Relaxed structures: F-43m BP(110) on P-4m2 Si3Ge(112) [diamond structure (110)]

3 cells of BP(110) on 1 of Si3Ge(112), with [1-1-2] along [1-10]; the film is strained by −1.1% and −1.3% in the plane and +0.5% along its normal. The learned potential PET-MAD placed the film on the substrate, for up to three pairs of terminations. DFT then relaxed up to 6 Å on each side of the interface, with the rest of the substrate held and the rest of the film rigid, and the same atoms of each slab alone.

The interface (42 B, 12 Ge, 4 H, 42 P and 36 Si atoms), relaxed in r2SCAN+rVV10:
136
Lattice="5.4703 0 0 0 7.7543 0 0 0 60.48" pbc="T T F"
H 3.58 1.839 7.64
H 0.528 3.796 7.625
H 3.625 5.804 7.609
H 0.485 7.722 7.652
Si 1.407 3.798 8.833
Ge 2.717 5.775 8.849
Si 2.723 1.865 8.866
Si 1.353 7.719 8.868
Si 4.115 1.853 10.753
Ge 0.006 3.818 10.761
Si 4.096 5.774 10.788
Si 5.467 7.686 10.781
Ge 2.735 1.874 12.704
Si 1.366 3.836 12.728
Si 2.737 5.747 12.709
Si 1.374 7.663 12.685
Si 0 3.805 14.641
Si 4.103 5.724 14.622
Ge 0 7.682 14.641
Si 4.103 1.885 14.661
Si 2.735 1.875 16.58
Si 1.368 3.794 16.561
Ge 2.735 5.752 16.58
Si 1.368 7.71 16.599
Si 4.103 1.865 18.499
Ge 0 3.823 18.518
Si 4.103 5.781 18.538
Si 0 7.7 18.518
Si 1.368 7.69 20.438
Ge 2.735 1.893 20.457
Si 1.368 3.851 20.476
Si 2.735 5.77 20.457
Si 4.103 1.922 22.415
Si 0 3.841 22.396
Si 4.103 5.76 22.376
Ge 0 7.718 22.396
Si 2.735 1.911 24.334
Si 1.368 3.831 24.315
Ge 2.735 5.789 24.334
Si 1.368 7.746 24.353
Si 4.089 1.865 26.225
Si 5.468 7.747 26.226
Ge 5.447 3.82 26.295
Si 4.124 5.82 26.32
Ge 2.82 1.91 28.226
Si 1.453 3.837 28.177
Si 2.632 5.799 28.152
Si 1.306 7.706 28.151
Ge 5.077 7.576 29.845
Si 4.433 2.061 30.035
Si 0.788 3.481 30.367
Si 3.144 6.287 30.366
P 1.963 1.871 31.779
B 3.722 2.568 31.815
B 0.266 4.91 31.826
B 2.157 7.576 31.761
P 3.83 4.54 31.854
P 0.395 6.866 31.851
P 4.732 1.847 33.382
B 1.099 2.439 33.443
P 2.996 7.029 33.441
B 4.831 7.627 33.393
P 1.136 4.375 33.467
B 2.945 5.094 33.477
P 2.025 1.821 35.045
B 3.853 2.465 35.024
P 3.864 4.414 35.049
B 0.222 5.055 35.047
P 0.24 7.004 35.031
B 2.067 7.651 35.046
P 4.769 1.829 36.638
B 1.127 2.474 36.647
P 2.963 6.996 36.648
B 4.791 7.643 36.641
P 1.129 4.415 36.652
B 2.959 5.054 36.652
P 2.042 1.829 38.253
B 3.871 2.472 38.253
P 3.865 4.414 38.253
B 0.224 5.057 38.253
P 0.218 6.999 38.253
B 2.048 7.642 38.253
P 4.777 1.829 39.861
B 1.136 2.472 39.862
P 1.13 4.414 39.861
B 2.959 5.057 39.862
P 2.953 6.999 39.861
B 4.783 7.642 39.862
P 2.042 1.829 41.47
B 3.871 2.472 41.47
P 3.865 4.414 41.47
B 0.224 5.057 41.47
P 0.218 6.999 41.47
B 2.048 7.642 41.47
P 4.777 1.829 43.078
B 1.136 2.472 43.078
P 1.13 4.414 43.078
B 2.959 5.057 43.078
P 2.953 6.999 43.078
B 4.783 7.642 43.078
P 2.042 1.829 44.686
B 3.871 2.472 44.687
P 3.865 4.414 44.686
B 0.224 5.057 44.687
P 0.218 6.999 44.686
B 2.048 7.642 44.687
P 4.777 1.829 46.295
B 1.136 2.472 46.295
P 1.13 4.414 46.295
B 2.959 5.057 46.295
P 2.953 6.999 46.295
B 4.783 7.642 46.295
P 2.042 1.829 47.903
B 3.871 2.472 47.903
P 3.865 4.414 47.903
B 0.224 5.057 47.903
P 0.218 6.999 47.903
B 2.048 7.642 47.903
P 4.775 1.833 49.517
B 1.137 2.474 49.499
P 1.129 4.418 49.517
B 2.961 5.059 49.499
P 2.952 7.003 49.517
B 4.784 7.644 49.499
P 2.063 1.824 51.117
B 3.876 2.478 51.144
P 3.886 4.409 51.117
B 0.229 5.062 51.144
P 0.239 6.994 51.117
B 2.052 7.647 51.144
B 4.583 0.037 52.405
B 0.936 2.622 52.405
B 2.76 5.207 52.405
P 4.727 1.874 52.889
P 1.08 4.459 52.889
P 2.903 7.044 52.889

The strained slab of F-43m BP(110) alone (42 B and 42 P atoms), relaxed in r2SCAN+rVV10:
84
Lattice="5.4703 0 0 0 7.7543 0 0 0 34.56" pbc="T T F"
P 1.968 1.874 6.656
P 3.792 4.459 6.656
P 0.145 7.044 6.655
B 1.829 0.036 7.148
B 3.653 2.621 7.148
B 0.006 5.206 7.147
P 4.787 1.818 8.43
B 1.13 2.472 8.418
P 1.14 4.402 8.43
B 2.953 5.056 8.417
P 2.963 6.987 8.43
B 4.777 7.641 8.418
P 2.036 1.827 10.032
P 3.86 4.412 10.032
P 0.212 6.997 10.032
B 3.864 2.471 10.055
B 0.218 5.056 10.055
B 2.041 7.64 10.055
B 1.134 2.469 11.649
B 2.957 5.053 11.649
B 4.78 7.638 11.649
P 4.776 1.825 11.653
P 1.129 4.41 11.653
P 2.952 6.994 11.653
P 2.038 1.826 13.257
B 3.868 2.469 13.257
P 3.862 4.411 13.257
B 0.221 5.054 13.257
P 0.215 6.996 13.257
B 2.044 7.638 13.257
P 4.774 1.826 14.865
B 1.133 2.469 14.865
P 1.127 4.411 14.865
B 2.956 5.054 14.865
P 2.95 6.996 14.865
B 4.78 7.638 14.865
P 2.038 1.826 16.473
B 3.868 2.469 16.474
P 3.862 4.411 16.473
B 0.221 5.054 16.474
P 0.215 6.996 16.473
B 2.044 7.638 16.474
P 4.774 1.826 18.082
B 1.133 2.469 18.082
P 1.127 4.411 18.082
B 2.956 5.054 18.082
P 2.95 6.996 18.082
B 4.78 7.638 18.082
P 2.038 1.826 19.69
B 3.868 2.469 19.69
P 3.862 4.411 19.69
B 0.221 5.054 19.69
P 0.215 6.996 19.69
B 2.044 7.638 19.69
P 4.774 1.826 21.298
B 1.133 2.469 21.299
P 1.127 4.411 21.298
B 2.956 5.054 21.299
P 2.95 6.996 21.298
B 4.78 7.638 21.299
P 2.038 1.826 22.907
B 3.868 2.469 22.907
P 3.862 4.411 22.907
B 0.221 5.054 22.907
P 0.215 6.996 22.907
B 2.044 7.638 22.907
P 4.772 1.83 24.52
B 1.134 2.471 24.503
P 1.125 4.415 24.52
B 2.957 5.056 24.503
P 2.949 6.999 24.52
B 4.781 7.641 24.503
P 2.059 1.821 26.121
B 3.873 2.474 26.147
P 3.883 4.406 26.121
B 0.226 5.059 26.147
P 0.236 6.99 26.121
B 2.049 7.644 26.147
B 4.58 0.034 27.409
B 0.933 2.619 27.409
B 2.756 5.204 27.409
P 4.724 1.871 27.893
P 1.077 4.456 27.893
P 2.9 7.041 27.893
